Relaxed surfaces of Hf2Ti3Ge4 (Pnma)

Miller indices refer to the conventional cell with roughly a = 6.7 Å, b = 12.9 Å, c = 6.9 Å. A slab's termination, or an adsorbate's site, needn't be the most stable one. Unless it was free, the lattice is the bulk crystal's, which may come from another functional.

A (231) slab (80 Ge, 40 Hf and 60 Ti atoms), relaxed in r2SCAN+rVV10:
180
Lattice="15.267 0 0 -3.1653 15.819 0 0 0 27.8323" pbc="T T F"
Ti 14.676 2.043 7.585
Ge -1.047 13.658 7.902
Ti 5.682 0.522 8.191
Ge 6.774 2.776 8.245
Ge 10.351 2.707 8.349
Ge 8.448 6.121 8.393
Ge 4.678 7.166 8.447
Ge 1.527 3.129 8.544
Ti 12.207 0.835 8.576
Ti -0.461 4.937 8.715
Ge 5.39 10.932 8.728
Ge 3.808 14.26 8.697
Ge 11.283 15.545 8.688
Ti 4.127 2.854 8.761
Ge 12.81 3.327 8.788
Ge 1.581 10.844 8.833
Hf 1.926 0.396 8.853
Hf 11.049 5.466 9.004
Hf 0.473 8.38 8.962
Ti 6.126 5.204 9.056
Ti 12.131 9.107 9.129
Ti -1.051 11.19 9.134
Hf 9.516 13.417 9.111
Hf 8.627 0.76 9.172
Hf 6.966 8.537 9.184
Ge 11.523 11.508 9.22
Hf 2.518 5.72 9.345
Ti 3.618 9.264 9.342
Ge 7.76 11.349 9.323
Ge 9.876 8 9.361
Hf 1.092 13.604 9.399
Ge 13.39 6.878 9.458
Ti 6.058 13.399 9.562
Ti 8.595 3.836 9.912
Ti -2.563 13.742 9.959
Ge 4.245 0.574 10.148
Ge 7.777 15.22 10.166
Ti 14.621 2.12 10.279
Ti 3.513 12.018 10.27
Ti 6.07 2.431 10.787
Ge 0.617 4.384 10.941
Ge 4.26 4.41 10.865
Ge 2.212 7.804 11.028
Ge -1.257 9.077 10.96
Hf 11.155 2.142 11.13
Ti 8.524 6.537 11.078
Hf 9.526 10.125 11.057
Ti 13.196 4.676 11.157
Ge 0.765 0.172 11.342
Ti 6.027 10.702 11.323
Ge -0.701 12.626 11.331
Hf 3.44 15.183 11.347
Ge 10.546 4.765 11.449
Hf 4.978 7.189 11.366
Hf 2.526 2.397 11.479
Ti -0.079 6.806 11.5
Ge 10.672 12.75 11.464
Ge 8.347 1.676 11.622
Ge 6.683 4.869 11.566
Hf 1.018 10.391 11.616
Ti 8.018 12.879 11.628
Hf 11.661 7.493 11.665
Ti 12.62 11.012 11.739
Hf 10.106 15.441 11.7
Ge 3.769 9.794 11.949
Ge 5.298 13.08 11.931
Ge 7.261 8.522 11.971
Ge 1.759 13.118 12.024
Ti -0.102 15.098 12.061
Ti 6.512 15.402 12.4
Ti 2.452 5.53 12.488
Ge 13.44 2.369 12.566
Ge 4.879 1.153 12.722
Ti -2.627 13.742 12.899
Ti 8.561 3.921 12.991
Ge 7.855 10.78 13.314
Ti -0.11 4.211 13.405
Ge 9.752 6.21 13.373
Ge 13.357 6.172 13.353
Ge 11.297 9.543 13.426
Hf 4.934 3.87 13.611
Ti 2.427 8.306 13.619
Ti 7.063 6.397 13.679
Hf 3.419 11.82 13.723
Ge 9.937 1.881 13.797
Hf -1.204 8.933 13.796
Ge 8.412 14.367 13.76
Hf 0.428 1.078 13.87
Ge 4.424 6.523 13.917
Ti -0.092 12.461 13.881
Ge 4.512 14.502 13.915
Ge 2.165 3.326 14.036
Hf 11.673 4.128 13.962
Ti 9.029 8.565 13.951
Hf 10.14 12.093 14.037
Ge 0.525 6.659 14.073
Hf 5.517 9.205 14.109
Hf 7.168 1.336 14.221
Ti 6.509 12.719 14.213
Ti 1.874 14.629 14.153
Ti 12.212 0.995 14.428
Ge 12.906 11.482 14.406
Ge 1.082 10.246 14.518
Ge -0.815 14.815 14.459
Ge 10.847 14.853 14.48
Ti 3.541 1.285 14.841
Ti 11.564 7.284 14.933
Ge 7.223 4.053 15.11
Ge 13.929 2.837 15.267
Ti 6.485 15.495 15.344
Ti 2.424 5.624 15.432
Ti 9.039 5.927 15.771
Ge 7.177 7.907 15.808
Ge 3.638 7.945 15.901
Ge 5.168 11.231 15.883
Ge 1.675 12.504 15.861
Hf 14.097 5.584 16.133
Ti 11.583 10.013 16.094
Ge 3.755 3.53 16.21
Ti 0.918 8.146 16.204
Hf 7.918 10.634 16.216
Hf 12.542 13.533 16.167
Ge 5.419 0.337 16.266
Ti 9.015 14.22 16.332
Ge 1.556 0.442 16.383
Hf 9.576 2.809 16.354
Ge 13.531 8.275 16.368
Ge 11.337 5.035 16.49
Hf 5.496 5.842 16.486
Ge 9.638 8.399 16.501
Ti 2.909 10.323 16.509
Hf 3.958 13.836 16.467
Ti 14.173 0.53 16.675
Hf 0.946 3.064 16.702
Hf -0.59 10.9 16.775
Ge 6.724 13.221 16.805
Ti 0.412 14.488 16.754
Ge 11.485 0.822 16.892
Ge 10.193 11.949 16.872
Ge 7.842 0.796 16.967
Ti 6.032 2.775 17.045
Ti 12.748 3.086 17.553
Ti 5.423 9.007 17.562
Ge 7.856 4.632 17.684
Ge 1.159 5.805 17.666
Ti 3.506 1.37 17.92
Ti 11.5 7.283 17.873
Ti 2.878 7.626 18.27
Hf 7.845 7.421 18.434
Ge 10.814 14.148 18.374
Ge 1.177 9.677 18.51
Ti 5.318 11.762 18.49
Ge -0.939 13.025 18.471
Hf 6.419 15.306 18.487
Ge 12.681 9.517 18.612
Hf 1.971 12.488 18.648
Hf 3.475 4.446 18.66
Hf -0.579 7.608 18.721
Ti 9.987 9.835 18.698
Ti 12.072 11.919 18.703
Ti 5.976 0.002 18.776
Hf -2.113 15.559 18.828
Hf 8.464 12.645 18.87
Ge 14.559 1.879 19.044
Hf 10.176 4.811 18.98
Ge 7.356 10.181 19
Ti 12.562 0.269 19.117
Ti 7.974 2.353 19.072
Ge 12.92 5.48 19.145
Ge 5.129 6.766 19.135
Ge 3.546 10.093 19.105
Ge 10.575 2.077 19.289
Ti -0.106 4.371 19.256
Ge 4.258 13.859 19.386
Ge 0.489 14.904 19.44
Ge 1.75 2.499 19.484
Ge 5.328 2.43 19.587
Ti 6.419 4.684 19.641
Ge 9.983 7.367 19.93
Ti 12.693 3.163 20.248

A (132) slab (80 Ge, 40 Hf and 60 Ti atoms), relaxed in r2SCAN+rVV10 with the first 62 atoms held:
180
Lattice="15.1265 0 0 2.9123 15.8675 0 0 0 27.3355" pbc="T T F"
Hf 14.176 0.17 11.438
Ti 2.902 3.658 11.429
Ge 8.389 5.637 11.419
Hf 15.519 8.071 11.485
Ti 3.954 13.513 11.501
Ge 11.551 0.922 11.567
Hf 9.506 3 11.64
Ge 6.488 8.797 11.65
Hf 11.076 10.967 11.593
Ti 8.514 15.44 11.565
Ge 16.463 13.401 11.659
Ge 4.777 2.011 11.846
Ti 6.023 11.342 11.781
Ge 12.802 13.264 11.852
Ti 2.501 11.047 12.199
Ti 15.562 4.974 12.356
Ge 10.79 8.206 12.486
Ge 13.262 9.424 12.583
Ti 8.489 12.656 12.713
Ti 6.424 6.583 12.871
Ge 11.25 4.366 13.217
Ge 4.148 15.619 13.223
Ti 2.902 6.288 13.288
Ge 7.588 4.229 13.411
Ge 2.437 8.833 13.42
Hf 14.546 14.63 13.43
Ge 9.588 0.84 13.503
Ti 0.411 2.19 13.504
Hf 12.976 6.663 13.477
Hf 6.963 1.592 13.631
Ti 4.971 4.117 13.568
Hf 8.533 9.559 13.584
Ti 6.023 13.972 13.641
Ge 4.348 11.959 13.698
Ge 15.663 11.993 13.65
Ti 12.016 1.895 13.922
Ge 2.376 3.874 13.913
Ge 13.69 3.908 13.864
Hf 11.076 14.276 13.931
Hf 9.506 6.308 13.979
Ti 13.068 11.75 13.994
Hf 3.493 1.237 14.133
Ge 15.601 7.035 14.143
Hf 5.063 9.204 14.086
Ti 17.628 13.677 14.058
Ge 8.45 15.027 14.06
Ge 10.451 11.639 14.152
Ge 13.89 0.249 14.339
Ti 15.137 9.58 14.274
Ge 6.789 11.502 14.346
Ti 11.615 9.285 14.692
Ti 9.549 3.212 14.849
Ge 4.777 6.443 14.979
Ge 7.249 7.662 15.076
Ti 2.477 10.893 15.206
Ti 15.538 4.821 15.364
Ge 5.237 2.603 15.71
Ge 13.262 13.856 15.716
Ti 12.016 4.525 15.781
Ge 1.575 2.467 15.904
Ge 11.551 7.07 15.913
Hf 8.533 12.868 15.923
Ge 7.634 11.74 7.562
Ge 9.912 12.776 7.577
Ti 2.541 0.367 7.89
Ti 3.214 9.936 7.944
Ge 13.346 3.392 8.24
Ge 8.169 7.873 8.213
Ge 4.561 7.809 8.257
Ge 6.52 4.28 8.354
Ti 14.935 9.789 8.431
Ge 14.385 12.356 8.433
Ge 12.628 15.68 8.523
Ti 12.426 5.731 8.603
Ti 1.928 7.718 8.628
Hf 9.822 10.194 8.609
Ge 16.361 15.34 8.585
Hf 8.473 2.286 8.667
Ge 2.381 2.807 8.69
Ge 14.481 7.294 8.7
Ge 10.542 7.433 8.727
Ti 14.998 1.583 8.755
Hf 3.946 5.161 8.836
Hf 5.573 13.117 8.78
Ti 8.855 5.36 8.979
Hf 6.484 9.802 9.046
Ge 7.445 15.215 8.991
Ti 10.071 15.351 9.006
Ti 11.784 1.293 9.076
Hf 5.034 2.018 9.132
Ge 12.531 10.658 9.169
Hf 17.02 12.634 9.246
Ti 11.892 13.148 9.157
Ge 3.642 14.956 9.17
Ge 10.788 3.699 9.265
Hf 15.521 4.753 9.27
Ti 6.447 6.723 9.776
Ti 8.503 12.83 9.787
Ge 16.795 9.959 10.042
Ge 4.164 11.176 10.015
Ti 14.484 14.394 10.122
Ti 12.452 8.359 10.205
Ge 2.149 6.153 10.721
Ge 7.225 1.486 10.801
Ti 8.936 8.043 10.803
Hf 2.506 0.524 10.863
Ge 13.621 6.021 10.924
Ge 0.513 2.587 11.02
Ti 6.401 3.957 10.995
Ti 10.993 5.868 11.029
Hf 3.866 8.422 10.975
Ge 8.447 10.591 10.97
Hf 14.555 11.294 11.13
Ti 12.066 15.733 11.114
Hf 12.997 3.344 11.152
Ge 6.551 13.797 11.188
Ge 10.382 13.751 11.195
Ge 4.594 5.694 11.4
Ti 9.533 0.447 16.01
Hf 6.959 4.893 15.97
Ge 6.46 14.95 16.011
Ti 14.074 2.363 16.087
Hf 2.538 7.8 16.089
Ge 9.666 10.226 16.142
Ge 13.444 10.173 16.17
Ti 15.127 12.209 16.209
Hf 3.832 15.71 16.161
Ge 7.691 2.144 16.416
Ge 11.462 2.084 16.399
Hf 3.493 4.575 16.449
Hf 5.039 12.519 16.411
Ti 5.964 0.143 16.458
Ti 7.053 9.996 16.534
Ge 17.522 13.287 16.55
Ge 9.594 5.259 16.603
Hf 14.173 7.446 16.595
Ge 4.423 9.843 16.644
Ti 11.639 11.915 16.566
Ti 9.104 7.819 16.745
Hf 15.52 15.36 16.725
Ge 15.893 9.707 16.848
Ge 10.821 14.388 16.751
Ti 3.547 1.472 17.43
Ti 5.57 7.486 17.363
Ge 13.899 4.707 17.486
Ge 1.233 5.914 17.544
Ti 11.587 9.139 17.792
Ti 9.559 3.095 17.888
Ti 6.014 2.64 18.299
Hf 0.998 3.229 18.315
Hf 2.515 11.12 18.301
Ge 7.26 12.155 18.291
Ge 14.389 0.917 18.388
Ge 5.548 5.172 18.446
Hf 13.011 13.882 18.431
Ti 7.961 0.483 18.519
Hf 11.597 6.01 18.489
Ti 6.27 14.565 18.5
Ti 9.196 10.491 18.585
Ge 10.549 0.738 18.722
Hf 12.515 2.812 18.743
Hf 14.098 10.705 18.737
Hf 8.19 5.729 18.842
Ge 7.507 8.425 18.812
Ti 3.03 14.283 18.83
Ti 16.107 8.143 18.945
Ge 3.55 8.584 18.876
Ge 15.652 13.071 18.912
Hf 9.566 13.574 18.878
Ge 1.674 0.515 18.995
Ti 5.623 10.132 18.956
Ge 5.413 0.199 19.078
Ge 3.622 3.506 19.136
Ti 3.142 6.09 19.109
Ge 11.53 11.606 19.203
Ge 13.458 8.06 19.312
Ge 4.695 12.474 19.318
Ge 9.894 7.921 19.361
Ti 14.7 5.903 19.596
Ti 15.508 15.513 19.694

A (101) slab (48 Ge, 24 Hf and 36 Ti atoms), relaxed in r2SCAN+rVV10:
108
Lattice="9.6114 0 0 0 12.9569 0 0 0 30.1572" pbc="T T F"
Ge 1.601 3.239 7.6
Ge 5.055 3.239 8.6
Ge 7.562 3.239 8.592
Ti 9.537 1.695 8.845
Ti 9.537 4.784 8.845
Hf 3.216 1.327 8.894
Hf 3.216 5.152 8.894
Ge 5.311 7.174 8.946
Ge 5.311 12.261 8.946
Hf 7.968 7.491 9.015
Hf 7.968 11.945 9.015
Ge 1.135 7.093 9.133
Ge 1.135 12.342 9.133
Ti 5.616 9.718 9.423
Ti 0.884 9.718 9.486
Ti 6.32 1.53 10.136
Ge 1.625 3.239 10.126
Ti 6.32 4.948 10.136
Ti 3.223 8.14 10.212
Ti 3.223 11.295 10.212
Ge 8.046 9.718 10.397
Ge 8.531 0.6 11.047
Ge 8.531 5.878 11.047
Ti 8.801 3.239 11.117
Ti 4.032 3.239 11.15
Ge 4.133 0.501 11.358
Ge 4.133 5.978 11.358
Ti 0.089 8.072 11.746
Ti 0.089 11.364 11.746
Hf 6.426 7.703 11.778
Ge 4.613 9.718 11.835
Hf 6.426 11.733 11.778
Hf 1.547 1.205 11.904
Hf 1.547 5.274 11.904
Ge 2.027 9.718 11.879
Ge 6.446 3.239 12.218
Ge 8.071 9.718 13.014
Ti 4.801 1.63 13.524
Ge 0.27 3.239 13.509
Ge 2.821 3.239 13.473
Ti 4.801 4.848 13.524
Hf 3.33 7.703 13.464
Hf 3.33 11.733 13.464
Hf 8.037 1.246 13.601
Hf 8.037 5.233 13.601
Ge 0.732 7.011 13.98
Ge 0.732 12.424 13.98
Ti 0.885 9.718 14.227
Ti 5.717 9.718 14.256
Ge 5.948 7.004 14.385
Ge 5.948 12.431 14.385
Ge 6.453 3.239 14.867
Ti 8.14 8.107 15.007
Ti 8.14 11.328 15.007
Ti 1.62 1.629 15.15
Ti 1.62 4.85 15.15
Ge 3.306 9.718 15.29
Ge 3.811 0.526 15.772
Ge 3.811 5.953 15.772
Ti 4.043 3.239 15.901
Ti 8.874 3.239 15.93
Ge 9.027 0.532 16.177
Ge 9.027 5.946 16.177
Hf 1.723 7.724 16.556
Ti 4.959 8.109 16.634
Ge 9.49 9.718 16.648
Ti 4.959 11.326 16.634
Hf 1.723 11.711 16.556
Hf 6.429 1.224 16.693
Hf 6.429 5.254 16.693
Ge 6.939 9.718 16.684
Ge 1.689 3.239 17.143
Ge 3.314 9.718 17.939
Ge 5.146 3.239 18.322
Ge 7.733 3.239 18.278
Hf 8.213 7.683 18.253
Hf 8.213 11.752 18.253
Hf 3.333 1.224 18.379
Ti 0.059 1.593 18.411
Ti 0.059 4.885 18.411
Hf 3.333 5.254 18.379
Ge 5.627 6.979 18.8
Ge 5.627 12.456 18.8
Ti 0.959 9.718 19.04
Ti 5.727 9.718 19.007
Ge 1.229 7.079 19.11
Ge 1.229 12.357 19.11
Ge 1.714 3.239 19.76
Ti 6.537 1.662 19.945
Ti 6.537 4.817 19.945
Ti 3.439 8.009 20.021
Ge 8.134 9.718 20.032
Ti 3.439 11.427 20.021
Ti 4.144 3.239 20.734
Ti 8.876 3.239 20.671
Ge 8.624 0.615 21.024
Ge 8.624 5.864 21.024
Hf 1.792 1.012 21.142
Hf 1.792 5.466 21.142
Ge 4.449 0.696 21.211
Ge 4.449 5.782 21.211
Hf 6.543 7.805 21.264
Ti 0.222 8.173 21.313
Ti 0.222 11.262 21.313
Hf 6.543 11.63 21.264
Ge 2.197 9.718 21.566
Ge 4.704 9.718 21.558
Ge 8.159 9.718 22.557

A (010) slab (16 Ge, 8 Hf and 12 Ti atoms), relaxed in r2SCAN+rVV10:
36
Lattice="6.7437 0 0 0 6.8484 0 0 0 26.9063" pbc="T T F"
Ge 4.566 3.552 7.491
Ge 1.194 6.721 7.491
Hf 3.403 1.231 8.316
Hf 0.031 2.194 8.316
Ti 2.393 4.578 8.452
Ti 5.765 5.695 8.452
Ge 0.313 4.302 10.148
Ge 3.685 5.971 10.148
Ge 5.469 0.939 10.229
Ge 2.097 2.485 10.229
Ti 4.547 3.44 10.264
Ti 1.176 6.833 10.264
Ti 2.347 4.597 11.818
Ti 5.719 5.675 11.818
Hf 3.437 1.19 12.22
Hf 0.065 2.234 12.22
Ge 4.614 3.693 12.937
Ge 1.242 6.579 12.937
Ge 5.502 0.269 13.969
Ge 2.13 3.155 13.969
Hf 6.678 4.615 14.687
Hf 3.307 5.658 14.687
Ti 1.025 1.173 15.088
Ti 4.397 2.251 15.088
Ti 5.568 0.016 16.643
Ti 2.196 3.409 16.643
Ge 4.647 4.363 16.677
Ge 1.275 5.91 16.677
Ge 3.059 0.878 16.758
Ge 6.431 2.546 16.758
Ti 0.979 1.154 18.454
Ti 4.351 2.27 18.454
Hf 6.712 4.655 18.59
Hf 3.34 5.618 18.59
Ge 5.55 0.128 19.416
Ge 2.178 3.296 19.416

A (231) slab (80 Ge, 40 Hf and 60 Ti atoms), relaxed in r2SCAN+rVV10:
180
Lattice="15.267 0 0 -3.1653 15.819 0 0 0 27.8323" pbc="T T F"
Ti 14.731 2.065 7.579
Ge 7.405 14.81 7.801
Ti 5.671 0.528 8.182
Ge 6.782 2.774 8.249
Ge 10.392 2.773 8.375
Ge 8.447 6.136 8.399
Ti 12.196 0.839 8.453
Ge 4.678 7.187 8.468
Ge 1.54 3.164 8.59
Ge 11.338 15.552 8.648
Ti -0.453 4.958 8.735
Ge 5.387 10.908 8.742
Ge 3.695 14.234 8.718
Ti 4.124 2.856 8.765
Ge 12.838 3.344 8.753
Ge 1.534 10.895 8.815
Hf 1.946 0.46 8.94
Hf 11.061 5.485 9.02
Hf 0.457 8.38 8.993
Hf 9.485 13.427 9.023
Hf 8.716 0.726 9.054
Ti 6.125 5.216 9.054
Hf 6.972 8.544 9.189
Ti 12.135 9.113 9.152
Ge 11.569 11.542 9.158
Ti 3.57 9.281 9.332
Ti -1.068 11.078 9.255
Hf 2.524 5.748 9.358
Ge 9.878 8.004 9.36
Ge 7.747 11.313 9.404
Hf 0.995 13.636 9.391
Ge 13.39 6.886 9.493
Ti 6.042 13.405 9.47
Ti 8.606 3.857 9.894
Ti -2.526 13.768 9.968
Ge 4.275 0.588 10.173
Ti 14.659 2.144 10.279
Ti 3.488 12.022 10.266
Ge 7.843 15.26 10.266
Ti 6.078 2.449 10.79
Ge 4.266 4.421 10.869
Ge 0.628 4.392 10.953
Ge 2.207 7.82 11.049
Ge -1.267 9.045 11.028
Hf 11.149 2.151 11.131
Ti 8.537 6.553 11.091
Hf 9.548 10.113 11.062
Ti 13.202 4.673 11.161
Ti 6.007 10.705 11.348
Ge -0.717 12.622 11.329
Hf 3.431 15.183 11.344
Ge 0.757 0.174 11.359
Hf 4.972 7.202 11.374
Ge 10.677 12.753 11.405
Hf 2.535 2.413 11.499
Ge 10.545 4.772 11.454
Ti -0.074 6.799 11.518
Ge 8.348 1.652 11.561
Ge 6.683 4.887 11.566
Hf 1.007 10.385 11.616
Ti 8.011 12.884 11.61
Hf 11.645 7.497 11.692
Ti 12.602 11.005 11.722
Hf 10.133 15.424 11.726
Ge 5.3 13.09 11.893
Ge 7.255 8.522 11.983
Ge 3.753 9.791 11.954
Ge 1.741 13.126 11.995
Ti -0.102 15.104 12.031
Ti 6.506 15.403 12.393
Ti 2.458 5.535 12.498
Ge 13.441 2.356 12.553
Ge 4.876 1.157 12.726
Ti -2.633 13.743 12.888
Ti 8.554 3.908 12.972
Ge 7.857 10.779 13.319
Ti -0.11 4.202 13.406
Ge 9.749 6.199 13.392
Ge 13.353 6.164 13.358
Ge 11.296 9.549 13.444
Hf 4.938 3.874 13.625
Ti 2.434 8.305 13.649
Ti 7.063 6.398 13.687
Hf 3.419 11.834 13.706
Ge 9.929 1.871 13.775
Hf -1.214 8.917 13.84
Ge 8.411 14.374 13.75
Hf 0.433 1.095 13.879
Ge 4.427 6.53 13.929
Ti 9.027 8.557 13.949
Ti -0.091 12.468 13.883
Ge 4.509 14.495 13.903
Hf 11.669 4.111 13.953
Hf 10.15 12.109 13.992
Ge 2.172 3.335 14.057
Ge 0.525 6.651 14.082
Hf 5.517 9.192 14.126
Ti 1.874 14.627 14.145
Hf 7.164 1.332 14.208
Ti 6.503 12.72 14.183
Ti 12.211 1.004 14.426
Ge 12.908 11.477 14.389
Ge -0.813 14.827 14.44
Ge 1.08 10.246 14.513
Ge 10.851 14.862 14.475
Ti 3.547 1.299 14.86
Ti 11.57 7.283 14.944
Ge 7.226 4.049 15.106
Ge 13.927 2.85 15.28
Ti 6.479 15.49 15.334
Ti 2.43 5.622 15.44
Ti 9.039 5.921 15.801
Ge 7.195 7.9 15.837
Ge 1.682 12.504 15.849
Ge 3.636 7.935 15.939
Ge 5.183 11.235 15.879
Hf 14.07 5.602 16.107
Ti 11.601 10.02 16.11
Hf 12.559 13.528 16.141
Ti 0.926 8.142 16.222
Hf 7.929 10.641 16.216
Ge 5.418 0.319 16.266
Hf 9.566 2.794 16.333
Ge 3.754 3.554 16.271
Ti 9.01 14.227 16.314
Ge 1.557 0.435 16.378
Ge 13.526 8.272 16.427
Ge 11.344 5.032 16.473
Hf 5.506 5.843 16.488
Ge 9.654 8.403 16.504
Ti 2.929 10.321 16.484
Hf 3.964 13.824 16.459
Ti 14.167 0.534 16.671
Hf 0.953 3.055 16.701
Ti 0.399 14.472 16.741
Hf -0.612 10.912 16.77
Ge 10.203 11.981 16.805
Ge 6.729 13.205 16.783
Ge 11.474 0.814 16.88
Ge 7.836 0.786 16.963
Ti 6.023 2.757 17.043
Ti 12.709 3.062 17.553
Ge 1.093 5.765 17.566
Ti 5.449 9.003 17.566
Ge 7.826 4.619 17.66
Ti 3.495 1.349 17.938
Ti 11.463 7.258 17.864
Ge 10.813 14.139 18.339
Hf 7.941 7.389 18.441
Ti 2.895 7.62 18.362
Ge 1.189 9.713 18.428
Ti 5.366 11.744 18.501
Ge -0.942 13.021 18.473
Hf 6.413 15.277 18.475
Ti 10.004 9.947 18.577
Hf 1.964 12.482 18.643
Ge 12.634 9.483 18.674
Ti 12.068 11.912 18.681
Hf 3.386 4.481 18.778
Hf -0.548 7.598 18.809
Hf 8.479 12.645 18.84
Hf -2.124 15.54 18.812
Ti 2.811 15.809 18.779
Hf 10.156 4.746 18.892
Ge 7.402 10.13 19.017
Ti 12.555 0.249 19.098
Ge 14.531 1.863 19.079
Ti 7.978 2.351 19.068
Ge 5.242 6.792 19.114
Ge 3.55 10.117 19.091
Ge 10.562 2.042 19.242
Ge 12.865 5.473 19.184
Ti -0.094 4.368 19.379
Ge 4.258 13.838 19.364
Ge 0.489 14.89 19.433
Ge 1.71 2.433 19.458
Ge 5.32 2.432 19.583
Ti 6.431 4.678 19.65
Ge 1.531 6.216 20.031
Ti 12.638 3.142 20.253

A (132) slab (80 Ge, 40 Hf and 60 Ti atoms), relaxed in r2SCAN+rVV10:
180
Lattice="15.1265 0 0 2.9123 15.8675 0 0 0 27.3686" pbc="T T F"
Ge 15.984 14.511 7.636
Ti 8.536 2.115 7.775
Ti 9.399 11.758 7.902
Ge 4.254 5.171 8.116
Ge 14.151 9.749 8.108
Ge 10.595 9.579 8.172
Ge 12.523 6.037 8.26
Ge 5.313 14.124 8.345
Ge 0.597 1.609 8.417
Ti 5.777 11.552 8.386
Ge 4.342 1.25 8.473
Ge 8.406 4.566 8.538
Ti 3.302 7.498 8.485
Ti 7.955 9.504 8.544
Ti 5.9 3.359 8.636
Hf 14.46 4.058 8.572
Ge 5.388 9.051 8.573
Ge 16.539 9.209 8.624
Hf 15.865 11.976 8.559
Hf 9.966 6.939 8.75
Ge 10.535 1.054 8.837
Hf 11.492 14.819 8.763
Ti 13.161 1.227 8.874
Ti 2.681 3.082 8.933
Ti 14.853 7.155 8.861
Hf 11.036 3.757 9.041
Hf 12.423 11.631 9.016
Ge 6.737 0.858 9.088
Ge 1.654 5.475 9.147
Ge 3.408 12.443 9.101
Ti 2.879 14.967 9.08
Hf 6.431 6.523 9.156
Hf 7.917 14.418 9.21
Ti 14.437 14.544 9.61
Ti 12.471 8.507 9.687
Ge 7.703 11.734 9.941
Ti 2.461 0.301 10.01
Ge 10.128 12.932 10.05
Ti 3.365 10.118 10.065
Ge 8.175 7.931 10.636
Hf 8.526 2.287 10.735
Ge 13.212 3.238 10.709
Ti 14.941 9.81 10.716
Ge 4.512 7.775 10.802
Ge 6.538 4.36 10.912
Ti 12.394 5.713 10.903
Ti 1.874 7.631 10.9
Hf 9.879 10.191 10.885
Ge 14.458 12.362 10.883
Ti 15.147 1.625 11.015
Hf 3.891 5.104 11.022
Hf 5.449 13.053 11.059
Ge 16.357 15.494 11.056
Ge 12.555 15.565 11.123
Ti 8.948 5.43 11.22
Hf 5.089 1.941 11.309
Ge 14.383 7.4 11.306
Ge 10.623 7.478 11.335
Ge 2.456 2.68 11.416
Hf 6.387 9.833 11.367
Ti 9.956 15.273 11.406
Ti 11.597 1.316 11.475
Hf 15.528 4.758 11.529
Hf 17.086 12.755 11.523
Ge 12.492 10.541 11.564
Ge 7.312 15.208 11.622
Ti 12.039 13.118 11.726
Ge 3.695 15.039 11.708
Ge 10.754 3.764 11.784
Ti 8.478 12.829 12.165
Ti 6.463 6.746 12.253
Ge 16.848 9.966 12.319
Ge 4.107 11.151 12.451
Ti 14.489 14.429 12.64
Ti 12.478 8.35 12.823
Ge 7.267 1.52 13.087
Ge 2.138 6.146 13.078
Ti 8.923 8.038 13.25
Hf 2.507 0.553 13.322
Ge 13.617 5.979 13.297
Ge 8.449 10.584 13.316
Ge 15.59 2.604 13.387
Ti 6.4 3.931 13.405
Hf 3.872 8.428 13.355
Ti 11.006 5.879 13.497
Hf 14.543 11.295 13.524
Hf 12.96 3.352 13.579
Ge 10.355 13.723 13.626
Ge 6.531 13.792 13.624
Ti 12.023 15.733 13.609
Ge 8.407 5.601 13.745
Ge 4.584 5.67 13.742
Hf 14.192 0.173 13.79
Ti 2.915 3.66 13.76
Hf 15.522 8.097 13.845
Ti 3.932 13.513 13.872
Ge 11.563 0.921 13.982
Hf 9.519 2.972 14.046
Hf 11.066 10.964 14.013
Ti 8.539 15.461 13.964
Ge 6.489 8.809 14.052
Ti 6.015 11.354 14.119
Ge 16.448 13.413 14.072
Ge 4.759 2.005 14.282
Ge 12.8 13.246 14.291
Ti 2.46 11.043 14.546
Ti 15.576 4.964 14.728
Ge 10.831 8.242 14.918
Ge 13.216 9.427 15.05
Ti 8.475 12.647 15.116
Ti 6.46 6.564 15.203
Ti 2.899 6.275 15.643
Ge 4.184 15.629 15.584
Ge 7.626 4.184 15.746
Ge 11.244 4.353 15.661
Hf 12.978 6.638 15.846
Ge 2.446 8.851 15.805
Hf 14.536 14.634 15.84
Ti 0.429 2.209 15.893
Ge 9.57 0.845 15.952
Ti 4.982 4.119 15.963
Hf 8.551 9.56 16.001
Ge 4.315 11.915 16.034
Hf 6.937 1.584 16.06
Ge 15.681 11.992 16.062
Ti 5.99 13.963 16.149
Ge 2.383 3.827 16.246
Ge 13.708 3.899 16.312
Hf 9.49 6.34 16.309
Hf 11.048 14.288 16.346
Ti 12.005 1.899 16.354
Ge 15.607 7.03 16.485
Hf 5.059 9.202 16.483
Ti 13.064 11.762 16.469
Ti 2.545 13.68 16.465
Ge 8.4 15.032 16.457
Hf 3.5 1.238 16.634
Ge 10.426 11.617 16.567
Ge 13.94 0.287 16.66
Ti 15.124 9.582 16.652
Ge 6.764 11.461 16.733
Ge 4.81 6.461 17.319
Ti 11.573 9.275 17.303
Ti 9.565 3.224 17.358
Ge 7.235 7.659 17.427
Ti 2.467 10.886 17.681
Ti 15.628 4.848 17.758
Hf 7.021 4.974 18.159
Hf 8.507 12.87 18.213
Ge 13.284 13.918 18.222
Ge 5.289 2.667 18.28
Ti 12.06 4.426 18.289
Ge 11.53 6.949 18.268
Hf 3.902 15.636 18.327
Ti 9.344 0.443 18.436
Hf 2.516 7.762 18.353
Ti 13.992 2.298 18.495
Ge 1.491 2.471 18.532
Ti 15.212 12.237 18.507
Hf 3.446 4.573 18.606
Hf 4.973 12.453 18.619
Ti 6.126 0.166 18.732
Ge 13.526 10.184 18.744
Hf 14.2 7.416 18.81
Ti 6.983 9.888 18.824
Ge 9.551 10.342 18.796
Ge 6.532 14.827 18.83
Hf 15.605 15.334 18.797
Ge 7.683 2.275 18.895
Ti 11.636 11.894 18.884
Ge 11.429 1.916 18.952
Ge 9.625 5.268 19.024
Ti 9.161 7.84 18.983
Ge 17.542 13.355 19.108
Ge 4.343 9.813 19.197
Ge 15.914 9.643 19.261
Ge 10.684 14.222 19.253
Ti 5.54 7.635 19.467
Ti 3.49 1.41 19.594
Ge 14.081 4.881 19.733
